Relaxed surfaces of NiO2H2 (P-3m1)

Miller indices refer to the conventional cell with roughly a = 3.1 Å, c = 4.5 Å. A slab's termination, or an adsorbate's site, needn't be the most stable one. Unless it was free, the lattice is the bulk crystal's, which may come from another functional.

A (0001) slab (8 H, 4 Ni and 8 O atoms), relaxed in r2SCAN+rVV10+U:
20
Lattice="3.1239 0 0 -1.562 2.7054 0 0 0 31.3581" pbc="T T F"
H 1.562 0.902 6.996
O 1.562 0.902 7.955
Ni 0 0 8.962
O 0 1.804 9.977
H 0 1.804 10.941
H 1.562 0.902 11.464
O 1.562 0.902 12.427
Ni 0 0 13.442
O 0 1.804 14.456
H 0 1.804 15.42
H 1.562 0.902 15.938
O 1.562 0.902 16.902
Ni 0 0 17.917
O 0 1.804 18.931
H 0 1.804 19.895
H 1.562 0.902 20.416
O 1.562 0.902 21.38
Ni 0 0 22.396
O 0 1.804 23.403
H 0 1.804 24.362
